Relaxed surfaces of CaTa3ON5 (Iba2)

Miller indices refer to the conventional cell with roughly a = 10.0 Å, b = 10.0 Å, c = 10.0 Å. A slab's termination, or an adsorbate's site, needn't be the most stable one. Unless it was free, the lattice is the bulk crystal's, which may come from another functional.

A (111) slab (16 Ca, 80 N, 16 O and 48 Ta atoms), relaxed in r2SCAN with the first 68 atoms held:
160
Lattice="14.072 0 0 7.039 12.2676 0 0 0 25.8229" pbc="T T F"
O 15.715 4.464 10.834
N 12.798 11.294 10.821
N 6.736 1.985 10.934
N 3.705 2.117 10.861
N 8.595 5.209 10.945
N 5.379 4.732 11.007
Ta 5.18 0.837 11.441
Ta 7.114 3.914 11.391
Ta 3.535 4.08 11.403
Ta 10.527 4.055 11.366
Ca 5.193 7.037 11.435
Ta 15.735 7.031 11.399
Ta 10.633 10.047 11.391
Ca 8.71 0.868 11.46
Ca 1.768 0.957 11.512
Ta 8.839 7.111 11.513
Ca 12.323 7.056 11.537
Ta 14.047 9.975 11.515
Ta 12.355 0.917 11.555
Ta 13.874 4.072 11.617
Ta 7.055 10.001 11.552
Ta 17.394 10.206 11.617
O 19.235 9.336 11.718
N 6.868 11.928 11.727
N 17.815 12.146 11.87
N 12.097 2.894 11.971
N 8.899 9.406 12.029
N 16.073 8.781 12.101
N 17.291 6.161 12.304
N 10.48 11.772 12.302
N 9.278 2.951 12.368
N 14.26 6.048 12.403
O 10.774 5.664 12.549
N 12.115 9.185 12.456
N 5.518 0.898 13.326
N 3.349 3.586 13.274
N 6.96 4.179 13.323
O 14.293 10.536 13.433
N 14.295 3.646 13.527
N 8.58 6.825 13.514
O 8.679 0.348 13.716
N 5.762 7.178 13.703
N 17.78 10.268 13.743
N 1.559 1.093 13.827
N 6.739 10.136 13.815
N 12.415 0.616 13.889
Ta 10.53 12.206 14.248
Ta 8.699 2.915 14.281
Ca 12.229 2.921 14.317
Ta 3.597 5.931 14.273
Ta 5.183 8.988 14.323
Ca 8.713 9.02 14.342
Ta 7.117 12.065 14.273
Ta 17.61 12.232 14.284
Ca 5.287 2.94 14.418
Ta 1.803 2.994 14.395
Ta 7.01 5.859 14.397
Ta 14.091 5.885 14.434
Ta 12.358 9.068 14.437
Ca 15.843 9.109 14.394
Ta 10.358 6.09 14.499
Ta 13.877 12.223 14.499
O 12.199 5.22 14.599
N 13.904 7.812 14.609
N 10.779 8.03 14.752
N 15.935 5.29 14.911
N 12.1 11.046 14.853
N 9.037 4.665 14.983
N 7.328 12.145 7.515
N 19.115 8.838 7.554
N 10.355 0.112 7.726
O 9.093 9.153 7.667
N 1.625 2.705 7.827
N 12.543 2.99 7.887
O 7.145 6.475 7.869
N 15.747 9.351 7.966
N 14.276 12.239 7.971
N 10.825 6.302 8.07
N 12.441 8.779 8.142
Ca 19.351 11.13 8.064
N 13.741 6.162 8.161
O 4.754 1.177 8.259
Ca 12.274 11.158 8.353
Ta 14.315 1.571 8.487
Ca 15.721 4.949 8.453
Ca 8.829 5.069 8.464
Ta 8.512 10.891 8.534
Ta 15.887 11.442 8.528
Ta 11.03 1.84 8.591
N 6.862 3.701 8.631
Ta 12.204 4.936 8.575
Ta 14.187 8.024 8.603
Ta 10.626 8.194 8.556
Ta 17.467 8.466 8.551
Ta 6.465 7.997 8.661
Ta 3.197 1.997 8.843
Ta 7.167 1.763 8.901
N 3.79 4.071 8.955
Ta 5.396 4.992 8.978
N 4.883 6.929 9.209
N 1.943 0.529 9.3
N 8.959 1.569 9.275
N 10.497 3.678 9.466
N 16.228 7.089 9.504
N 7.072 10.069 9.487
N 10.341 10.421 9.525
N 12.299 0.847 9.601
O 17.885 9.892 9.709
N 12.56 5.002 10.501
N 10.379 7.78 10.476
N 13.984 8.292 10.524
O 14.299 2.409 10.577
N 7.253 7.718 10.638
N 15.615 10.946 10.594
N 7.2 1.947 15.261
N 10.225 2.072 15.258
N 5.04 5.024 15.342
N 17.5 7.634 15.261
N 9.274 11.135 15.298
O 3.779 1.557 15.442
N 17.553 11.735 16.148
N 5.484 9.167 16.196
N 20.973 12.182 16.223
N 1.593 2.752 16.412
O 7.132 6.246 16.376
N 14.31 11.864 16.415
N 12.839 2.978 16.467
O 8.595 8.266 16.466
N 15.448 9.442 16.592
N 10.653 6.254 16.681
Ta 12.152 4.766 16.79
N 13.722 5.856 16.766
Ta 14.3 7.927 16.787
Ta 10.586 8.213 16.794
N 12.533 8.707 16.899
Ta 14.066 1.477 17.247
Ta 7.11 1.71 17.194
Ta 6.685 8.186 17.242
Ta 16.119 11.347 17.246
Ta 3.247 1.966 17.256
Ta 10.873 2 17.302
Ca 15.834 4.944 17.334
Ta 5.323 4.967 17.254
Ta 17.418 8.144 17.255
Ta 8.73 10.955 17.301
Ca 12.265 11.07 17.318
Ca 8.8 4.897 17.373
N 6.773 3.632 17.576
O 5.236 1.157 17.653
Ca 19.36 11.064 17.716
N 3.855 3.779 17.776
N 10.241 9.943 17.819
N 8.957 1.088 17.868
N 10.768 3.764 17.948
N 5.058 7.006 17.876
N 15.955 7.18 17.869
N 1.913 0.621 18.002
N 7.274 9.817 18.126
N 12.41 1.116 18.22
O 17.338 9.966 18.198

A (111) slab (16 Ca, 80 N, 16 O and 48 Ta atoms), relaxed in r2SCAN with the first 70 atoms held:
160
Lattice="14.072 0 0 7.039 12.2676 0 0 0 26.4546" pbc="T T F"
N 10.385 7.702 11.116
N 12.554 5.014 11.169
N 13.996 8.295 11.166
O 14.29 2.385 11.275
N 7.259 7.762 11.37
N 15.616 10.941 11.357
N 12.798 11.294 11.546
N 3.705 2.117 11.586
O 15.715 4.464 11.559
N 6.736 1.985 11.658
N 5.379 4.732 11.732
N 8.595 5.209 11.669
Ta 7.114 3.914 12.116
Ta 3.535 4.08 12.127
Ta 10.527 4.055 12.091
Ta 15.735 7.031 12.124
Ta 10.633 10.047 12.116
Ta 5.18 0.837 12.166
Ca 8.71 0.868 12.184
Ca 1.768 0.957 12.236
Ca 5.193 7.037 12.159
Ta 8.839 7.111 12.238
Ta 14.047 9.975 12.24
Ta 12.355 0.917 12.28
Ta 13.874 4.072 12.342
Ca 12.323 7.056 12.261
Ta 7.055 10.001 12.276
Ta 17.394 10.206 12.342
O 19.235 9.336 12.442
N 6.868 11.928 12.452
N 17.815 12.146 12.595
N 12.097 2.894 12.696
N 16.073 8.781 12.826
N 8.899 9.406 12.753
N 17.291 6.161 13.029
N 10.48 11.772 13.026
N 9.278 2.951 13.092
N 14.26 6.048 13.128
N 12.115 9.185 13.181
O 10.774 5.664 13.274
N 3.349 3.586 13.998
N 6.96 4.179 14.048
N 5.518 0.898 14.051
N 8.58 6.825 14.238
O 14.293 10.536 14.157
N 14.295 3.646 14.252
O 8.679 0.348 14.441
N 5.762 7.178 14.428
N 6.739 10.136 14.54
N 17.78 10.268 14.467
N 12.415 0.616 14.613
N 1.559 1.093 14.551
Ta 8.699 2.915 15.006
Ca 12.229 2.921 15.041
Ta 3.597 5.931 14.998
Ta 5.183 8.988 15.048
Ta 7.117 12.065 14.998
Ta 10.53 12.206 14.973
Ta 17.61 12.232 15.009
Ca 5.287 2.94 15.143
Ta 1.803 2.994 15.12
Ta 7.01 5.859 15.122
Ca 8.713 9.02 15.066
Ca 15.843 9.109 15.118
Ta 14.091 5.885 15.158
Ta 10.358 6.09 15.224
Ta 12.358 9.068 15.162
Ta 13.877 12.223 15.224
O 12.199 5.22 15.324
N 13.904 7.812 15.334
O 3.697 0.763 7.882
N 10.378 0.104 8.296
N 19.119 8.841 8.284
O 9.201 9.083 8.438
N 0.245 0.034 8.487
N 7.27 0.006 8.515
N 12.524 2.956 8.567
N 10.851 6.181 8.643
O 7.05 6.364 8.622
N 15.733 9.296 8.697
N 13.805 6.083 8.831
Ca 12.195 11.308 8.794
N 1.595 2.583 8.913
N 12.423 8.782 8.873
Ca 19.339 11.135 8.851
Ta 12.275 4.935 9.242
Ca 15.857 4.894 9.184
Ca 8.852 5.056 9.214
Ta 10.685 8.017 9.177
Ta 8.468 10.88 9.187
Ta 15.877 11.573 9.215
Ta 3.328 1.79 9.314
Ta 10.847 1.757 9.288
Ta 13.984 1.797 9.286
N 3.992 3.926 9.348
Ta 14.213 8.007 9.29
Ta 17.448 8.457 9.28
N 6.981 3.666 9.435
Ta 6.423 7.964 9.38
Ta 7.067 1.735 9.649
Ta 5.476 4.974 9.652
O 5.23 1.07 9.88
N 4.864 6.914 9.945
N 8.958 1.315 10.032
N 10.44 3.618 10.203
N 16.24 7.055 10.224
N 7.077 10.032 10.202
N 9.5 12.192 10.236
N 12.172 0.873 10.328
N 10.268 10.881 10.272
O 17.875 9.888 10.434
N 10.737 8.096 15.54
N 15.923 5.32 15.72
N 12.117 11.051 15.689
N 9.071 4.713 15.759
N 17.544 7.705 15.878
N 10.208 2.179 15.976
N 9.24 11.156 15.998
N 7.205 1.878 16.07
N 5.019 5.014 16.081
O 3.792 1.55 16.21
N 5.504 9.107 16.939
N 17.696 12.016 16.909
N 20.963 12.216 16.944
N 14.607 11.393 16.995
O 7.09 6.218 17.108
N 15.648 2.787 17.16
N 12.819 2.962 17.23
O 8.566 8.231 17.212
N 10.738 6.273 17.428
Ta 10.672 8.253 17.539
Ta 13.942 7.282 17.638
N 12.546 8.707 17.622
Ta 12.116 4.77 17.764
Ta 17.595 8.09 17.861
Ta 14.016 1.491 18.012
Ta 7.122 1.874 18.02
Ta 3.164 2.007 17.961
Ta 10.933 1.997 17.998
Ta 5.328 4.993 17.989
Ta 6.765 8.206 18.008
Ta 8.744 10.998 18.012
Ta 16.21 11.553 17.992
Ca 8.834 4.998 18.109
N 15.815 7.348 18.086
Ca 12.395 11.008 18.09
Ca 15.829 4.946 18.161
O 5.443 1.078 18.416
N 6.828 3.726 18.396
Ca 19.36 11.039 18.395
N 3.855 3.789 18.522
N 17.157 9.863 18.532
N 10.263 10.014 18.502
N 1.91 0.644 18.741
N 8.942 1.171 18.665
N 10.725 3.75 18.723
N 13.448 5.727 18.723
N 5.064 6.957 18.656
N 7.293 9.846 18.863
N 12.401 1.08 18.992

A (110) slab (8 Ca, 40 N, 8 O and 24 Ta atoms), relaxed in r2SCAN with the first 32 atoms held:
80
Lattice="8.646 0 0 -2.9225 8.1371 0 0 0 29.0458" pbc="T T F"
N 5.577 3.939 12.04
N 3.425 2.164 12.136
Ta 0.171 0.005 12.304
N 7.743 1.714 12.31
Ta 5.761 1.972 12.348
Ta 3.032 4.073 12.304
Ta 0.133 5.931 12.259
N -0.781 7.709 12.297
N 1.103 3.797 12.471
N 2.046 6.423 12.567
N 5 7.137 13.724
N 5.363 0.753 13.931
N -0.553 5.34 13.948
Ca 3.018 0.843 14.039
Ta 0.045 2.991 13.957
Ca 5.804 4.965 14.134
Ta 3.058 6.953 14.141
N 3.49 4.705 14.165
N 0.752 1.252 14.464
O 6.779 2.913 14.581
N 0.936 3.867 15.574
N 3.814 2.269 15.698
O 1.89 6.352 15.665
Ta -2.774 7.976 15.743
Ta 5.728 1.7 15.839
Ta -0.056 5.768 15.839
Ta 2.94 3.957 15.935
N 6.91 0.091 15.981
O -0.165 7.797 16.013
N 6.465 6.06 16.104
O 6.514 3.099 17.097
N 4.066 5.002 17.214
O 0.563 6.94 7.373
O 3.81 4.631 7.552
N 6.92 0.34 8.538
N -2.103 6.196 8.574
N 0.995 4.312 8.724
Ta -0.079 5.967 8.665
Ta 2.875 3.791 8.759
N 3.569 1.849 8.919
Ta 5.563 1.658 8.974
O 6.343 3.334 9.239
Ta 5.738 7.83 9.151
N 1.138 0.989 10.09
O 0.652 7.157 10.101
Ca 2.89 6.852 10.274
Ca -0.094 3.008 10.384
N 3.556 4.636 10.425
Ta 5.851 4.97 10.385
Ta 3.027 0.863 10.66
N 5.353 0.994 10.736
N -0.941 5.134 10.837
N 5.223 6.947 10.833
N 0.73 0.618 17.475
Ca 0.143 2.865 17.479
Ca 2.88 6.99 17.526
Ta 2.887 1.034 17.558
Ta 5.96 4.93 17.704
N -0.335 5.122 17.716
N 4.925 1.005 17.788
N 2.484 2.892 17.921
N 6.335 6.15 19.257
N 4.127 7.765 19.315
N -0.32 8.021 19.261
Ta 0.358 0.079 19.425
Ta 5.921 1.665 19.389
N -0.719 2.116 19.441
N 1.896 5.929 19.361
Ta -0.201 5.967 19.422
N 5.091 3.488 19.498
Ta 3.207 4.17 19.495
N 2.094 3.07 20.599
Ta 2.959 6.988 20.575
Ta 0.264 2.755 20.93
N 5.239 0.779 20.965
N -0.393 4.697 20.956
Ca 5.934 4.878 21.188
N 3.78 5.387 21.161
N 0.632 0.792 21.288
Ca 2.964 1.036 21.273
